Relaxed structures from a DFT study of these cases:
- dichlorobis(cyclopentadienyl)hafnium adsorbed on a full inhibitor layer of acetylacetone (enol) (bound by Hacac + NH2* → C5H7O2* + NH3; 3.4 per nm²) on amorphous Si3N4 with 4.3 NH2 and 4.3 NH per nm²
- the reaction [C5H7O2]* + HfCp2Cl2 → Cl* + [C5H7O2]Hf(C5H5)2Cl (HfCp2Cl2 = dichlorobis(cyclopentadienyl)hafnium) at a full inhibitor layer of acetylacetone (enol) (bound by Hacac + NH2* → C5H7O2* + NH3; 3.4 per nm²) on amorphous Si3N4 with 4.3 NH2 and 4.3 NH per nm²
- the reaction N-H* + HfCp2Cl2 → N-Hf(C5H5)2Cl* + HCl (HfCp2Cl2 = dichlorobis(cyclopentadienyl)hafnium) at a full inhibitor layer of acetylacetone (enol) (bound by Hacac + NH2* → C5H7O2* + NH3; 3.4 per nm²) on amorphous Si3N4 with 4.3 NH2 and 4.3 NH per nm²
- dichlorobis(cyclopentadienyl)hafnium adsorbed on a full inhibitor layer of acetylacetone (enol) (bound by Hacac + NH2* → C5H7O2* + NH3; 3.4 per nm²), less one molecule per cell, on amorphous Si3N4 with 4.3 NH2 and 4.3 NH per nm²
- the reaction N-H* + HfCp2Cl2 → N-Hf(C5H5)2Cl* + HCl (HfCp2Cl2 = dichlorobis(cyclopentadienyl)hafnium) at a full inhibitor layer of acetylacetone (enol) (bound by Hacac + NH2* → C5H7O2* + NH3; 3.4 per nm²), less one molecule per cell, on amorphous Si3N4 with 4.3 NH2 and 4.3 NH per nm²
- the reaction [C5H7O2]* + HfCp2Cl2 → Cl* + [C5H7O2]Hf(C5H5)2Cl (HfCp2Cl2 = dichlorobis(cyclopentadienyl)hafnium) at a full inhibitor layer of acetylacetone (enol) (bound by Hacac + NH2* → C5H7O2* + NH3; 3.4 per nm²), less one molecule per cell, on amorphous Si3N4 with 4.3 NH2 and 4.3 NH per nm²

They can include metastable forms and reference structures, such as a clean host or a free molecule. Learned potentials proposed many of the starting structures, and made any amorphous part.

A slab (C30Cl2H58HfN42O8Si31), relaxed in r2SCAN+rVV10 with the first 39 atoms held:
172
Lattice="10.7284 0 0 0.5929 10.8538 0 0 0 30" pbc="T T F"
H 2.188 4.547 6
H 5.754 2.33 6.18
H 10.494 4.261 6.169
H 3.997 7.335 6.398
H 6.981 8.052 6.418
H 3.483 2.948 6.589
H 6.258 10.457 6.727
H 5.228 4.859 6.786
Si 1.007 4.577 6.898
H 1.956 8.568 7.009
H 10.335 1.802 7.178
N 3.734 6.919 7.282
Si 5.192 1.868 7.478
N 3.711 2.662 7.536
N 8.811 6.255 7.483
H 2.967 10.382 7.474
N 5.474 0.144 7.553
H 8.732 0.884 7.606
H 11.187 8.916 7.608
N 0.959 6.191 7.706
Si 7.428 7.49 7.714
N 8.138 0.096 7.828
Si 4.791 5.75 7.882
Si 2.231 7.385 7.867
N 10.335 8.554 8.019
N 1.193 3.546 8.275
Si 10.277 6.88 8.401
N 3.258 10.443 8.433
Si 10.619 2.415 8.501
N 6.178 6.616 8.522
Si 6.697 0.455 8.707
N 6.376 2.136 8.839
Si 2.889 3.427 8.774
Si 9.291 9.658 8.783
Si 8.696 4.95 8.914
N 7.897 8.588 8.904
N 9.094 3.269 8.985
N 3.942 4.813 9.137
N 2.371 7.853 9.543
Si 2.263 0.797 9.612
N 0.542 1.133 9.553
Si 3.489 9.264 9.635
Si 7.497 3.025 9.835
N 9.792 5.97 9.786
N 7.277 4.738 9.899
N 3.067 2.272 10.004
N 4.989 8.64 10.016
Si 6.648 8.921 10.045
Si 6.429 6.2 10.216
N 7.119 10.531 10.349
N 9.664 10.508 10.315
Si 3.931 5.099 10.824
N 3.427 10.569 10.803
Si 10.544 0.255 10.897
Si 1.966 7.076 11.109
N 7.051 7.586 11.096
N 5.016 6.291 11.244
N 2.314 5.344 11.325
N 7.778 2.424 11.44
Si 10.024 5.756 11.449
Si 8.447 10.342 11.516
Si 3.668 2.451 11.616
N 4.658 3.791 11.59
Si 4.711 7.955 11.63
N 0.979 9.684 11.644
N 11.108 7.056 11.74
N 10.512 4.107 11.765
N 3.043 7.991 12.141
N 4.755 1.264 12.189
N 10.508 1.361 12.253
Si 9.432 2.763 12.277
Si 1.411 4.227 12.334
Si 4.396 10.699 12.251
Si 10.656 8.566 12.44
N 8.974 8.862 12.375
Si 6.455 1.714 12.512
H 5.116 4.051 12.452
N 8.73 6.035 12.54
Si 7.933 7.52 12.529
N 2.23 2.711 12.596
N 5.301 9.283 12.594
N 7.428 0.39 12.917
Si 2.161 9.347 12.875
Si 1.287 1.371 13.204
H 8.533 5.282 13.196
N 2.959 10.831 13.31
H 5.32 9.08 13.597
O 6.207 2.851 13.698
H 7.756 10.662 13.704
N 9.03 3.262 13.848
H 3.51 6.207 13.815
O 1.142 4.844 13.887
O 7.002 7.606 13.925
N 0.888 8.755 13.892
H 3.781 4.47 14.041
H 6.263 5.226 14.277
H 9.734 3.762 14.388
H 8.548 2.634 14.473
C 3.399 5.378 14.518
H 1.028 8.023 14.577
O 0.735 1.633 14.743
C 1.973 5.181 14.872
C 6.357 3.206 14.967
O 4.407 8.219 15.022
O 5.71 0.281 15.111
H 9.279 6.771 15.09
H 9.312 8.538 15.084
H 3.092 2.753 15.24
C 6.566 4.667 15.161
C 7.36 7.722 15.21
H 9.028 0.917 15.276
H 7.628 4.857 15.347
H 3.988 5.588 15.404
C 8.815 7.664 15.517
H 3.318 1.047 15.571
H 10.676 10.458 15.695
C 1.352 1.714 15.935
C 2.818 1.952 15.928
C 6.334 2.372 16.039
H 6.003 5.019 16.023
C 9.36 0.306 16.117
C 6.015 0.967 16.09
O 9.976 4.757 16.079
C 5.011 8.108 16.09
C 1.557 5.317 16.163
C 6.44 7.89 16.199
H 9.098 10.628 16.529
H 8.99 7.665 16.592
C 10.989 5.023 16.731
H 3.182 2.206 16.922
H 2.337 5.577 16.865
H 6.491 2.861 16.992
C 0.632 1.581 17.075
C 9.977 1.151 17.203
H 6.848 7.903 17.203
H 3.233 8.517 17.206
C 4.255 8.192 17.392
H 6.586 10.15 17.427
C 6.01 0.381 17.482
H 7.179 5.461 17.719
H 4.242 7.209 17.875
H 5.109 0.725 17.999
H 6.88 0.722 18.049
H 1.13 1.824 18.007
H 4.741 8.873 18.094
O 9.345 1.389 18.236
C 10.915 5.036 18.24
Cl 4.434 4.464 18.301
H 10.537 4.067 18.572
H 10.185 5.784 18.56
H 1.147 5.24 18.712
H 7.997 3.127 18.793
C 7.441 5.297 18.751
C 7.838 4.06 19.318
H 4.157 1.879 19.733
H 7.112 7.294 19.672
C 7.423 6.265 19.77
Hf 5.654 4.589 20.382
C 4.496 2.369 20.631
C 8.111 4.286 20.687
H 6.582 1.629 20.845
C 7.828 5.638 20.979
C 5.777 2.25 21.207
H 2.748 3.636 21.175
Cl 4.625 6.598 21.2
C 3.747 3.294 21.396
H 8.466 3.544 21.384
H 7.901 6.116 21.945
C 5.813 3.094 22.353
C 4.556 3.722 22.471
H 6.647 3.218 23.027
H 4.278 4.447 23.219

A slab (C30Cl2H58HfN42O8Si31), relaxed in r2SCAN+rVV10 with the first 39 atoms held:
172
Lattice="10.7284 0 0 0.5929 10.8538 0 0 0 30" pbc="T T F"
H 2.188 4.547 6
H 5.754 2.33 6.18
H 10.494 4.261 6.169
H 3.997 7.335 6.398
H 6.981 8.052 6.418
H 3.483 2.948 6.589
H 6.258 10.457 6.727
H 5.228 4.859 6.786
Si 1.007 4.577 6.898
H 1.956 8.568 7.009
H 10.335 1.802 7.178
N 3.734 6.919 7.282
Si 5.192 1.868 7.478
N 3.711 2.662 7.536
N 8.811 6.255 7.483
H 2.967 10.382 7.474
N 5.474 0.144 7.553
H 8.732 0.884 7.606
H 11.187 8.916 7.608
N 0.959 6.191 7.706
Si 7.428 7.49 7.714
N 8.138 0.096 7.828
Si 4.791 5.75 7.882
Si 2.231 7.385 7.867
N 10.335 8.554 8.019
N 1.193 3.546 8.275
Si 10.277 6.88 8.401
N 3.258 10.443 8.433
Si 10.619 2.415 8.501
N 6.178 6.616 8.522
Si 6.697 0.455 8.707
N 6.376 2.136 8.839
Si 2.889 3.427 8.774
Si 9.291 9.658 8.783
Si 8.696 4.95 8.914
N 7.897 8.588 8.904
N 9.094 3.269 8.985
N 3.942 4.813 9.137
N 2.371 7.853 9.543
Si 2.264 0.798 9.611
N 0.543 1.134 9.553
Si 3.489 9.264 9.635
Si 7.497 3.025 9.838
N 9.792 5.968 9.788
N 7.276 4.738 9.898
N 3.07 2.272 10.002
N 4.988 8.638 10.016
Si 6.647 8.919 10.044
Si 6.427 6.2 10.215
N 7.116 10.531 10.348
N 9.661 10.512 10.316
Si 3.929 5.1 10.823
N 3.43 10.57 10.8
Si 10.545 0.254 10.896
Si 1.964 7.078 11.109
N 7.055 7.583 11.089
N 5.015 6.293 11.244
N 2.311 5.345 11.321
N 7.779 2.433 11.449
Si 10.023 5.756 11.452
Si 8.442 10.345 11.516
Si 3.666 2.453 11.616
N 4.656 3.794 11.595
Si 4.704 7.955 11.631
N 0.98 9.68 11.636
N 11.105 7.057 11.742
N 10.508 4.11 11.78
N 3.04 7.991 12.142
N 4.755 1.269 12.194
Si 4.395 10.702 12.248
N 10.508 1.358 12.254
Si 9.436 2.76 12.287
Si 1.414 4.228 12.335
Si 10.653 8.569 12.439
N 8.969 8.864 12.376
Si 6.455 1.723 12.52
H 5.086 4.061 12.471
N 8.727 6.036 12.543
Si 7.928 7.52 12.524
N 2.226 2.71 12.59
N 5.301 9.286 12.589
N 7.422 0.392 12.919
Si 2.16 9.349 12.876
Si 1.286 1.372 13.206
H 8.539 5.298 13.216
N 2.961 10.832 13.303
H 5.316 9.084 13.59
O 6.204 2.844 13.724
H 3.655 5.992 13.724
H 7.746 10.663 13.703
N 9.052 3.201 13.882
O 1.166 4.857 13.885
O 6.976 7.597 13.907
N 0.878 8.776 13.89
H 3.758 4.274 14.186
H 6.358 5.213 14.286
H 9.75 3.716 14.417
H 8.656 2.491 14.483
C 3.451 5.271 14.519
H 1.003 8.084 14.618
O 0.793 1.617 14.772
C 2.004 5.235 14.845
H 9.538 0.089 14.875
C 6.402 3.196 14.986
O 4.352 8.159 14.975
H 9.28 8.534 15.002
O 5.702 0.285 15.144
H 3.465 1.698 15.144
H 9.217 6.78 15.143
C 6.628 4.655 15.181
C 7.321 7.751 15.191
H 7.684 4.835 15.405
H 4.029 5.545 15.394
C 8.771 7.709 15.506
C 9.342 0.17 15.946
C 1.51 1.241 15.86
C 2.83 1.906 16.009
H 6.036 5.018 16.02
C 4.956 8.096 16.044
C 6.022 0.969 16.119
C 6.378 2.365 16.06
H 2.685 2.988 16.071
O 10.03 4.842 16.108
C 1.568 5.561 16.093
H 9.206 1.233 16.164
C 6.389 7.928 16.169
H 9.034 10.469 16.199
H 8.961 7.805 16.573
C 1.04 0.339 16.749
C 10.978 5.404 16.662
C 11.091 10.48 16.743
H 2.334 5.922 16.767
H 3.342 1.574 16.91
H 6.544 2.853 17.013
H 3.141 8.415 17.149
H 6.795 7.989 17.172
C 4.186 8.175 17.344
O 10.949 9.478 17.443
C 6.016 0.39 17.515
H 6.293 10.206 17.485
H 1.704 0.065 17.56
H 7.021 5.593 17.806
H 4.255 7.208 17.854
H 7.015 0.455 17.955
H 10.979 7.063 18.018
H 4.617 8.924 18.015
C 10.829 5.979 18.051
H 5.356 0.973 18.165
Cl 4.333 4.401 18.226
H 9.843 5.756 18.453
H 0.87 5.567 18.71
C 7.207 5.497 18.863
H 7.932 3.405 19.051
C 7.691 4.348 19.517
H 6.612 7.496 19.649
C 6.979 6.497 19.836
H 2.944 6.693 19.851
Hf 5.352 4.7 20.379
H 2.233 4.229 20.633
C 3.334 6.164 20.707
C 7.799 4.645 20.9
Cl 5.531 2.376 20.963
C 2.948 4.866 21.129
C 7.368 5.971 21.097
H 4.826 7.587 21.534
C 4.333 6.629 21.585
H 8.124 3.96 21.667
H 7.335 6.496 22.038
C 3.699 4.539 22.274
C 4.577 5.613 22.548
H 3.657 3.606 22.811
H 5.282 5.663 23.364

A slab (C30Cl2H58HfN42O8Si31), relaxed in r2SCAN+rVV10 with the first 39 atoms held:
172
Lattice="10.7284 0 0 0.5929 10.8538 0 0 0 30" pbc="T T F"
H 2.188 4.547 6
H 5.754 2.33 6.18
H 10.494 4.261 6.169
H 3.997 7.335 6.398
H 6.981 8.052 6.418
H 3.483 2.948 6.589
H 6.258 10.457 6.727
H 5.228 4.859 6.786
Si 1.007 4.577 6.898
H 1.956 8.568 7.009
H 10.335 1.802 7.178
N 3.734 6.919 7.282
Si 5.192 1.868 7.478
N 3.711 2.662 7.536
N 8.811 6.255 7.483
H 2.967 10.382 7.474
N 5.474 0.144 7.553
H 8.732 0.884 7.606
H 11.187 8.916 7.608
N 0.959 6.191 7.706
Si 7.428 7.49 7.714
N 8.138 0.096 7.828
Si 4.791 5.75 7.882
Si 2.231 7.385 7.867
N 10.335 8.554 8.019
N 1.193 3.546 8.275
Si 10.277 6.88 8.401
N 3.258 10.443 8.433
Si 10.619 2.415 8.501
N 6.178 6.616 8.522
Si 6.697 0.455 8.707
N 6.376 2.136 8.839
Si 2.889 3.427 8.774
Si 9.291 9.658 8.783
Si 8.696 4.95 8.914
N 7.897 8.588 8.904
N 9.094 3.269 8.985
N 3.942 4.813 9.137
N 2.371 7.853 9.543
Si 2.263 0.797 9.614
N 0.543 1.133 9.551
Si 3.488 9.265 9.637
Si 7.497 3.025 9.836
N 9.793 5.968 9.785
N 7.276 4.738 9.897
N 3.066 2.273 10.006
N 4.988 8.64 10.021
Si 6.647 8.92 10.044
Si 6.427 6.199 10.215
N 7.117 10.531 10.349
N 9.662 10.509 10.313
Si 3.931 5.098 10.824
N 3.429 10.57 10.807
Si 10.541 0.258 10.895
Si 1.967 7.073 11.108
N 7.05 7.584 11.091
N 5.015 6.29 11.245
N 2.314 5.341 11.321
N 7.778 2.426 11.441
Si 10.027 5.754 11.447
Si 8.447 10.343 11.513
Si 3.666 2.449 11.62
N 4.656 3.79 11.592
Si 4.707 7.953 11.635
N 0.977 9.687 11.641
N 11.108 7.056 11.736
N 10.516 4.106 11.764
N 3.04 7.989 12.142
N 4.755 1.267 12.197
N 10.501 1.363 12.249
Si 9.43 2.768 12.279
Si 1.413 4.224 12.331
Si 4.395 10.7 12.262
H 5.122 4.055 12.449
Si 10.655 8.566 12.434
N 8.972 8.86 12.368
Si 6.456 1.715 12.516
N 8.732 6.032 12.535
Si 7.935 7.514 12.52
N 2.226 2.704 12.601
N 5.293 9.278 12.605
N 7.431 0.39 12.914
Si 2.158 9.347 12.873
Si 1.275 1.367 13.209
H 8.537 5.279 13.193
N 2.954 10.831 13.317
H 5.321 9.082 13.608
O 6.267 2.882 13.69
H 7.755 10.654 13.693
N 9.041 3.288 13.85
H 3.621 6.08 13.791
O 1.163 4.853 13.88
O 7 7.589 13.915
N 0.884 8.754 13.889
H 3.776 4.332 14.056
H 9.764 3.761 14.39
H 6.201 5.248 14.441
H 8.523 2.689 14.472
C 3.45 5.273 14.507
H 1.029 8.014 14.566
O 0.675 1.61 14.734
C 2.012 5.18 14.854
O 5.592 0.245 14.977
C 6.27 3.181 14.985
H 9.321 6.86 15.03
H 9.29 8.625 15.026
O 4.407 8.122 15.06
H 8.987 0.946 15.166
C 7.378 7.729 15.191
H 2.966 2.778 15.327
C 6.548 4.619 15.26
H 7.628 4.77 15.366
H 4.04 5.465 15.395
C 8.837 7.736 15.47
H 10.535 10.434 15.625
H 3.199 1.079 15.679
C 9.224 0.306 16.015
C 5.776 0.911 15.997
C 1.219 1.717 15.956
C 2.678 1.983 16.014
C 6.079 2.32 16.016
O 10.014 4.866 16.067
C 1.591 5.435 16.121
C 5.03 7.953 16.108
H 6.076 4.929 16.191
C 6.471 7.849 16.197
H 8.912 10.659 16.358
H 9.032 7.742 16.54
C 10.982 5.341 16.662
H 2.365 5.734 16.816
H 3.002 2.244 17.02
H 6.101 2.777 16.996
C 0.453 1.572 17.067
C 9.815 1.087 17.159
H 6.897 7.883 17.192
H 3.247 8.131 17.283
H 6.074 10.085 17.293
C 5.657 0.298 17.368
C 4.284 7.829 17.418
H 4.313 6.788 17.763
H 6.569 0.494 17.941
H 4.83 0.78 17.897
H 7.878 3.51 17.915
H 0.916 1.819 18.015
C 10.842 5.874 18.068
O 9.174 1.227 18.205
H 6.638 5.892 18.22
H 0.618 6.839 18.169
H 4.748 8.426 18.206
H 9.796 5.961 18.344
C 7.933 4.164 18.77
H 0.607 5.188 18.764
C 7.309 5.431 18.925
Cl 4.548 3.864 18.975
C 8.703 3.918 19.922
H 7.601 1.125 20.049
H 4.909 1.131 20.065
H 9.303 3.035 20.074
C 7.683 5.955 20.175
Hf 6.312 3.899 20.647
H 7.341 6.881 20.606
C 5.548 1.516 20.841
C 6.961 1.517 20.827
C 8.526 5.006 20.812
H 8.968 5.112 21.792
C 7.396 2.147 22.026
C 5.11 2.167 22.015
Cl 5.284 5.489 22.12
H 8.422 2.296 22.325
H 4.087 2.372 22.285
C 6.256 2.543 22.755
H 6.254 3.08 23.69

A slab (C20H48N42O8Si31), relaxed in r2SCAN+rVV10 with the first 39 atoms held:
149
Lattice="10.7284 0 0 0.5929 10.8538 0 0 0 27.5" pbc="T T F"
H 2.188 4.547 6
H 5.754 2.33 6.18
H 10.494 4.261 6.169
H 3.997 7.335 6.398
H 6.981 8.052 6.417
H 3.483 2.948 6.589
H 6.258 10.457 6.727
H 5.228 4.859 6.786
Si 1.007 4.577 6.898
H 1.956 8.568 7.009
H 10.335 1.802 7.178
N 3.734 6.919 7.282
Si 5.192 1.868 7.478
N 3.711 2.662 7.536
N 8.811 6.255 7.483
H 2.967 10.382 7.474
N 5.474 0.144 7.553
H 8.732 0.884 7.605
H 11.187 8.916 7.608
N 0.959 6.191 7.706
Si 7.428 7.49 7.714
N 8.138 0.096 7.828
Si 4.791 5.75 7.882
Si 2.231 7.385 7.867
N 10.335 8.554 8.019
N 1.193 3.546 8.275
Si 10.277 6.88 8.401
N 3.258 10.443 8.433
Si 10.619 2.415 8.501
N 6.178 6.616 8.522
Si 6.697 0.455 8.707
N 6.376 2.136 8.839
Si 2.889 3.427 8.774
Si 9.291 9.658 8.783
Si 8.696 4.95 8.914
N 7.897 8.588 8.904
N 9.094 3.269 8.985
N 3.942 4.813 9.137
N 2.371 7.853 9.543
N 0.545 1.133 9.55
Si 2.265 0.798 9.612
Si 3.49 9.264 9.635
Si 7.495 3.025 9.836
N 9.793 5.969 9.786
N 7.277 4.738 9.898
N 3.068 2.273 10.005
N 4.989 8.639 10.017
Si 6.648 8.921 10.044
Si 6.429 6.2 10.216
N 7.118 10.532 10.349
N 9.662 10.512 10.314
Si 3.933 5.099 10.825
N 3.431 10.57 10.803
Si 10.545 0.255 10.892
Si 1.968 7.075 11.109
N 7.051 7.587 11.093
N 5.017 6.291 11.245
N 2.317 5.343 11.328
N 7.774 2.426 11.442
Si 10.026 5.754 11.448
Si 8.446 10.348 11.515
Si 3.67 2.452 11.618
N 4.66 3.792 11.594
Si 4.711 7.954 11.632
N 0.981 9.682 11.635
N 11.109 7.055 11.739
N 10.515 4.107 11.768
N 3.044 7.989 12.142
N 4.757 1.267 12.195
N 10.51 1.36 12.246
Si 9.432 2.76 12.272
Si 1.413 4.227 12.336
Si 4.399 10.7 12.254
Si 10.656 8.568 12.433
N 8.975 8.864 12.369
Si 6.455 1.721 12.526
H 5.116 4.055 12.457
N 8.732 6.035 12.536
Si 7.936 7.52 12.522
N 2.232 2.712 12.598
N 5.301 9.282 12.597
N 7.427 0.393 12.919
Si 2.162 9.348 12.868
Si 1.286 1.369 13.201
H 8.531 5.284 13.193
N 2.959 10.83 13.309
H 5.325 9.081 13.6
O 6.21 2.855 13.723
H 7.757 10.662 13.704
N 9.027 3.249 13.84
O 1.148 4.845 13.892
H 3.524 6.152 13.897
O 7.006 7.604 13.917
N 0.888 8.76 13.885
H 3.776 4.407 14.082
H 9.723 3.761 14.378
H 6.172 5.234 14.405
H 8.547 2.619 14.465
C 3.398 5.305 14.578
H 1.024 8.028 14.571
O 0.732 1.637 14.735
C 1.963 5.118 14.906
C 6.346 3.189 15.004
O 4.418 8.165 15.025
H 9.293 8.597 15.046
O 5.688 0.267 15.095
H 9.317 6.829 15.059
H 9.034 0.887 15.199
C 6.586 4.642 15.22
C 7.374 7.717 15.199
H 3.108 2.695 15.275
H 7.664 4.824 15.264
H 3.982 5.489 15.474
C 8.832 7.709 15.489
H 3.294 0.984 15.597
H 10.656 10.431 15.679
C 1.335 1.688 15.937
C 2.806 1.896 15.953
O 9.925 4.802 15.965
C 9.334 0.293 16.063
C 5.976 0.934 16.092
C 6.296 2.342 16.065
C 5.021 7.982 16.082
H 6.165 4.974 16.167
C 1.519 5.211 16.193
C 6.455 7.83 16.195
H 9.054 10.63 16.458
H 9.019 7.721 16.561
C 10.907 4.981 16.687
H 2.282 5.422 16.931
H 3.158 2.125 16.957
H 6.481 2.806 17.026
C 0.595 1.554 17.061
C 9.923 1.153 17.154
H 6.859 7.818 17.2
H 3.185 8.023 17.181
C 4.25 7.924 17.381
H 6.481 10.098 17.4
C 5.961 0.326 17.472
H 4.448 6.984 17.905
H 6.857 0.617 18.027
H 5.097 0.711 18.022
H 1.08 1.763 18.007
H 4.572 8.729 18.048
O 9.266 1.425 18.155
C 10.717 4.952 18.185
H 10.402 3.942 18.465
H 9.899 5.623 18.452
H 0.883 5.222 18.744

A slab (C25Cl2H53HfN43O6Si31), relaxed in r2SCAN+rVV10 with the first 39 atoms held:
161
Lattice="10.7284 0 0 0.5929 10.8538 0 0 0 30" pbc="T T F"
H 2.188 4.547 6
H 5.754 2.33 6.18
H 10.494 4.261 6.169
H 3.997 7.335 6.398
H 6.981 8.052 6.417
H 3.483 2.948 6.589
H 6.258 10.457 6.727
H 5.228 4.859 6.786
Si 1.007 4.577 6.898
H 1.956 8.568 7.009
H 10.335 1.802 7.178
N 3.734 6.919 7.282
Si 5.192 1.868 7.478
N 3.711 2.662 7.536
N 8.811 6.255 7.483
H 2.967 10.382 7.474
N 5.474 0.144 7.553
H 8.732 0.884 7.606
H 11.187 8.916 7.608
N 0.959 6.191 7.706
Si 7.428 7.49 7.714
N 8.138 0.096 7.828
Si 4.791 5.75 7.882
Si 2.231 7.385 7.867
N 10.335 8.554 8.019
N 1.193 3.546 8.275
Si 10.277 6.88 8.401
N 3.258 10.443 8.433
Si 10.619 2.415 8.501
N 6.178 6.616 8.522
Si 6.697 0.455 8.707
N 6.376 2.136 8.839
Si 2.889 3.427 8.774
Si 9.291 9.658 8.783
Si 8.696 4.95 8.914
N 7.897 8.588 8.904
N 9.094 3.269 8.985
N 3.942 4.813 9.137
N 2.371 7.853 9.543
Si 2.255 0.796 9.611
N 0.533 1.131 9.555
Si 3.485 9.263 9.633
Si 7.502 3.027 9.838
N 9.796 5.963 9.789
N 7.275 4.739 9.894
N 3.06 2.267 10.003
N 4.986 8.642 10.01
Si 6.645 8.919 10.039
Si 6.426 6.199 10.215
N 7.108 10.531 10.347
N 9.65 10.504 10.323
Si 3.932 5.095 10.825
N 3.419 10.566 10.801
Si 10.531 0.257 10.901
Si 1.962 7.078 11.108
N 7.051 7.586 11.09
N 5.012 6.294 11.236
N 2.311 5.347 11.318
N 7.804 2.454 11.452
Si 10.025 5.76 11.455
Si 8.426 10.337 11.521
Si 3.662 2.448 11.619
N 4.647 3.786 11.583
Si 4.703 7.955 11.62
N 0.968 9.688 11.648
N 11.103 7.062 11.741
N 10.519 4.125 11.819
N 3.038 7.994 12.138
N 4.745 1.265 12.225
Si 4.388 10.698 12.243
N 10.501 1.366 12.258
Si 9.442 2.772 12.294
Si 1.434 4.239 12.354
Si 10.646 8.569 12.445
N 8.958 8.862 12.396
Si 6.459 1.774 12.528
H 5.137 3.982 12.456
N 8.721 6.035 12.537
Si 7.913 7.515 12.535
N 2.224 2.709 12.6
N 5.29 9.277 12.598
N 7.393 0.395 12.904
Si 2.155 9.348 12.877
Si 1.282 1.371 13.207
H 8.546 5.317 13.231
N 2.956 10.832 13.308
H 3.687 6.074 13.587
H 5.232 9.035 13.593
H 7.819 10.679 13.723
N 6.212 2.928 13.773
N 9.057 3.204 13.92
O 1.254 4.874 13.913
O 6.961 7.559 13.921
N 0.882 8.761 13.893
H 7.069 3.379 14.081
H 3.893 4.401 14.134
H 9.784 3.707 14.428
C 3.551 5.397 14.431
H 8.766 2.428 14.503
H 5.687 2.58 14.567
H 1.019 8.057 14.607
O 0.743 1.601 14.759
C 2.121 5.318 14.818
H 10.15 10.812 14.771
H 9.394 8.218 14.953
O 4.357 8.329 15.029
C 7.324 7.776 15.195
H 3.402 1.673 15.28
H 4.163 5.754 15.254
H 9.043 6.522 15.281
C 8.754 7.546 15.53
C 9.277 0.065 15.82
C 1.408 1.266 15.89
H 6.156 4.275 15.878
H 9.061 1.121 15.995
H 2.56 3.034 16.026
H 8.978 10.333 16.034
C 2.712 1.952 16.084
C 1.718 5.674 16.072
C 5.011 8.38 16.074
O 10.265 4.747 16.217
C 6.441 8.157 16.16
H 8.956 7.732 16.582
C 0.435 5.446 16.694
H 2.477 6.139 16.69
C 10.992 10.469 16.716
C 0.91 0.379 16.778
Cl 6.129 1.438 16.845
C 6.148 4.602 16.904
H 3.168 1.697 17.038
H 6.87 8.26 17.148
H 3.245 8.752 17.227
H 8.29 5.059 17.261
C 4.321 8.687 17.378
O 10.843 9.493 17.45
H 4.016 4.329 17.494
H 1.529 0.156 17.639
C 7.276 5.021 17.64
C 5.017 4.646 17.748
H 9.577 2.534 17.826
H 4.691 9.642 17.767
C 10.995 6.105 18.044
H 0.445 7.182 17.97
H 4.558 7.927 18.128
H 8.293 0.233 18.429
H 9.992 5.93 18.43
C 8.997 2.33 18.715
Hf 6.571 2.907 18.714
H 0.999 5.701 18.749
C 6.826 5.368 18.945
C 8.329 1.12 19.041
C 5.436 5.136 19.008
H 7.435 5.751 19.75
C 8.798 3.23 19.787
H 9.207 4.225 19.853
H 4.81 5.262 19.877
Cl 4.672 2.242 20.03
C 7.689 1.292 20.28
C 7.964 2.606 20.742
H 7.061 0.57 20.775
H 7.604 3.042 21.662
